Relaxed structures: P-43m Cu3TaTe4(110) on I-42d CuGaTe2(110)

2 cells of Cu3TaTe4(110) on 2 of CuGaTe2(110), with [1-10] along [1-10]; the film is strained by +1.6% and +1.3% in the plane and −1.0% along its normal. The learned potential PET-MAD placed the film on the substrate, for up to three pairs of terminations. DFT then relaxed up to 6 Å on each side of the interface, with the rest of the substrate held and the rest of the film rigid, and the same atoms of each slab alone.

The interface (58 Cu, 22 Ga, 12 Ta and 92 Te atoms), relaxed in r2SCAN+rVV10:
184
Lattice="4.9109 6.925 0 -9.7651 6.925 0 0 0 64" pbc="T T F"
Te -5.002 6.11 7.676
Te 2.336 6.11 7.676
Te -0.088 2.702 7.959
Te -2.515 9.627 7.959
Ga -2.907 7.133 8.621
Ga 4.431 7.133 8.621
Cu -5.235 3.822 8.65
Cu 2.103 3.822 8.65
Cu -5.907 6.836 9.971
Cu 1.431 6.836 9.971
Te -6.102 9.444 10.122
Te 1.236 9.444 10.122
Ga -1.241 3.525 10.157
Te -8.438 6.148 10.215
Te -1.1 6.148 10.215
Ga -3.668 10.45 10.157
Te -4.848 6.083 12.206
Te 2.49 6.083 12.206
Cu 0 0.014 12.265
Te -0.034 2.576 12.32
Cu -2.427 6.939 12.265
Te -2.461 9.501 12.32
Ga -7.308 10.366 12.27
Ga 0.03 10.366 12.27
Te -1.235 6.019 14.344
Te -3.662 12.944 14.344
Te -3.634 2.637 14.442
Cu -1.214 3.462 14.393
Ga -6.096 6.925 14.393
Ga 1.242 6.925 14.393
Te -6.061 9.562 14.442
Cu -3.641 10.387 14.393
Ga 0 0 16.516
Te 0.035 2.637 16.467
Cu -4.883 3.463 16.516
Cu 2.455 3.463 16.516
Ga -2.427 6.925 16.516
Te -2.392 9.562 16.467
Te -4.904 6.019 16.564
Te 2.434 6.02 16.564
Ga -1.214 3.462 18.638
Cu -6.096 6.925 18.638
Cu 1.242 6.925 18.638
Te -6.117 9.482 18.589
Te 1.221 9.482 18.589
Ga -3.641 10.387 18.638
Te -8.516 6.099 18.687
Te -1.178 6.099 18.687
Te -4.847 6.099 20.712
Te 2.491 6.099 20.712
Cu 0 0 20.76
Te -0.021 2.557 20.809
Ga -4.883 3.463 20.76
Ga 2.455 3.463 20.76
Cu -2.427 6.925 20.76
Te -2.448 9.482 20.809
Te -1.235 6.019 22.834
Te -3.662 12.944 22.834
Te -3.634 2.637 22.932
Cu -1.214 3.462 22.883
Ga -6.096 6.925 22.883
Ga 1.242 6.925 22.883
Te -6.061 9.562 22.932
Cu -3.641 10.387 22.883
Te 0.022 2.636 24.958
Cu 2.444 3.463 24.999
Ga -9.759 6.922 25.006
Ga -2.423 6.932 25.004
Te -2.403 9.568 24.957
Cu 0.018 10.379 25.007
Te -4.903 6.015 25.06
Te 2.445 6.02 25.064
Ga -1.312 3.447 27.096
Te -1.106 6.08 27.134
Cu -6.103 6.879 27.149
Te -6.099 9.45 27.051
Te 1.162 9.399 27.081
Te -8.527 6.101 27.187
Ga -3.615 10.392 27.159
Cu 1.369 6.823 27.257
Ga 2.208 3.876 28.709
Cu -2.633 7.203 28.737
Ga -5.035 3.645 29.06
Cu 4.713 6.883 29.132
Te -0.024 2.547 29.227
Te -4.856 6.216 29.27
Te -2.54 9.598 29.416
Te 2.315 6.216 29.551
Cu -1.333 2.912 31.334
Te 1.08 9.449 31.327
Cu -6.174 6.365 31.379
Te -3.761 13.026 31.354
Te -2.506 9.559 33.448
Cu -0.052 0.086 33.532
Ta -2.514 1.787 33.525
Te 0.007 2.685 33.474
Ta -7.403 5.255 33.517
Te -4.851 6.091 33.507
Te 2.428 6.107 33.485
Cu -0.065 10.422 33.51
Te -1.293 6.153 35.463
Te -6.177 9.601 35.461
Cu -1.315 3.55 35.553
Cu -6.186 6.992 35.556
Cu 1.18 6.997 35.565
Cu -3.71 10.456 35.559
Te -3.772 2.68 35.67
Te -8.645 6.147 35.683
Te -0.045 2.598 37.621
Cu 2.386 3.519 37.622
Ta -0.042 5.249 37.62
Te -4.928 6.06 37.621
Te 2.466 6.12 37.62
Cu -2.497 6.981 37.622
Ta -4.924 8.711 37.62
Te -2.417 9.583 37.62
Te -3.762 2.678 39.603
Te -8.644 6.141 39.603
Cu -1.298 3.538 39.69
Cu -6.18 7.001 39.69
Cu 1.157 6.997 39.686
Cu -3.726 10.459 39.686
Te -1.307 6.144 39.771
Te -6.189 9.607 39.771
Cu -0.07 0.056 41.756
Ta -2.497 1.786 41.754
Te 0.01 2.658 41.754
Cu -4.952 3.519 41.756
Ta -7.38 5.249 41.754
Te -4.872 6.12 41.754
Te 2.41 6.06 41.755
Te -2.472 9.523 41.755
Te -1.306 6.141 43.737
Te -6.189 9.604 43.737
Cu -1.299 3.534 43.82
Cu -6.181 6.997 43.82
Cu 1.158 7.001 43.824
Cu -3.725 10.463 43.824
Te -3.762 2.682 43.905
Te -8.645 6.144 43.905
Te -0.045 2.598 45.889
Cu 2.386 3.519 45.89
Ta -0.042 5.249 45.888
Te -4.928 6.06 45.889
Te 2.466 6.12 45.887
Cu -2.497 6.981 45.89
Ta -4.924 8.711 45.888
Te -2.417 9.583 45.887
Te -3.762 2.678 47.871
Te -8.644 6.141 47.871
Cu -1.298 3.538 47.958
Te -1.307 6.144 48.038
Cu -6.18 7.001 47.958
Cu 1.157 6.997 47.953
Te -6.189 9.607 48.038
Cu -3.726 10.459 47.953
Cu -0.07 0.056 50.023
Ta -2.497 1.786 50.022
Te 0.01 2.658 50.021
Cu -4.952 3.519 50.023
Ta -7.38 5.249 50.022
Te -4.872 6.12 50.021
Te 2.41 6.06 50.023
Te -2.472 9.523 50.023
Te -1.312 6.123 51.99
Te -6.195 9.586 51.99
Cu -1.278 3.503 52.103
Cu -6.16 6.966 52.103
Cu 1.134 7.011 52.071
Cu -3.748 10.474 52.071
Te -3.752 2.685 52.175
Te -8.634 6.147 52.175
Cu 2.39 3.526 54.148
Te 2.526 6.145 54.086
Cu -2.493 6.989 54.148
Te -2.356 9.608 54.086
Te -0.054 2.629 54.215
Ta -0.048 5.24 54.151
Te -4.936 6.091 54.215
Ta -4.931 8.702 54.151
Cu 0.979 7.008 55.823
Cu -3.903 10.471 55.823
Te -1.296 6.203 56.325
Te -6.179 9.666 56.325

The strained slab of P-43m Cu3TaTe4(110) alone (36 Cu, 12 Ta and 48 Te atoms), relaxed in r2SCAN+rVV10:
96
Lattice="4.9109 6.925 0 -9.7651 6.925 0 0 0 38.4" pbc="T T F"
Te -3.765 2.71 6.706
Te -8.65 6.169 6.706
Cu -1.477 3.494 7.182
Cu -6.362 6.956 7.181
Te 2.412 6.094 8.798
Te -2.47 9.556 8.798
Cu -0.059 0.064 8.881
Ta -2.501 1.779 8.873
Te 0.072 2.673 8.931
Cu -4.941 3.528 8.88
Ta -7.384 5.241 8.873
Te -4.812 6.137 8.929
Te -1.285 6.141 10.843
Te -6.167 9.604 10.843
Cu -1.312 3.532 10.944
Cu -6.194 6.995 10.944
Cu 1.199 6.972 10.912
Cu -3.683 10.434 10.912
Te 1.148 9.586 11.033
Te -3.735 13.048 11.033
Te -0.038 2.591 13.001
Cu 2.393 3.513 13.001
Ta -0.035 5.243 12.999
Te -4.921 6.054 13.001
Te 2.472 6.114 12.999
Cu -2.49 6.975 13.001
Ta -4.917 8.705 12.999
Te -2.41 9.577 12.999
Te -3.755 2.672 14.982
Te -8.637 6.135 14.982
Cu -1.291 3.532 15.069
Te -1.3 6.138 15.15
Cu -6.173 6.994 15.069
Cu 1.164 6.991 15.065
Te -6.182 9.601 15.15
Cu -3.719 10.453 15.065
Cu -0.063 0.05 17.135
Ta -2.49 1.78 17.133
Te 0.017 2.652 17.133
Cu -4.946 3.513 17.135
Ta -7.373 5.243 17.133
Te -4.866 6.114 17.133
Te 2.417 6.054 17.134
Te -2.465 9.517 17.134
Te -1.299 6.135 19.116
Te -6.182 9.597 19.116
Cu -1.292 3.528 19.199
Cu -6.174 6.991 19.199
Cu 1.165 6.994 19.203
Cu -3.718 10.457 19.203
Te -3.755 2.676 19.284
Te -8.638 6.138 19.284
Te -0.038 2.591 21.268
Cu 2.393 3.513 21.269
Ta -0.035 5.243 21.267
Te -4.921 6.054 21.268
Te 2.472 6.114 21.266
Cu -2.49 6.975 21.269
Ta -4.917 8.705 21.267
Te -2.41 9.577 21.266
Te -3.755 2.672 23.25
Te -8.637 6.135 23.25
Cu -1.291 3.532 23.337
Cu -6.173 6.994 23.337
Cu 1.164 6.991 23.332
Cu -3.719 10.453 23.332
Te -1.3 6.138 23.418
Te -6.182 9.601 23.418
Cu -0.063 0.05 25.402
Ta -2.49 1.78 25.401
Te 0.017 2.652 25.4
Cu -4.946 3.513 25.402
Ta -7.373 5.243 25.401
Te -4.866 6.114 25.4
Te 2.417 6.054 25.402
Te -2.465 9.517 25.402
Te -1.305 6.117 27.369
Te -6.188 9.58 27.369
Cu -1.271 3.497 27.482
Cu -6.154 6.96 27.482
Cu 1.141 7.005 27.45
Cu -3.741 10.467 27.45
Te -3.745 2.679 27.555
Te -8.627 6.141 27.555
Cu 2.397 3.52 29.527
Ta -0.041 5.234 29.53
Te 2.533 6.139 29.465
Cu -2.486 6.983 29.527
Ta -4.924 8.696 29.53
Te -2.349 9.602 29.465
Te -0.047 2.622 29.594
Te -4.929 6.085 29.594
Cu 0.986 7.002 31.202
Cu -3.897 10.464 31.202
Te -1.289 6.197 31.704
Te -6.172 9.659 31.704
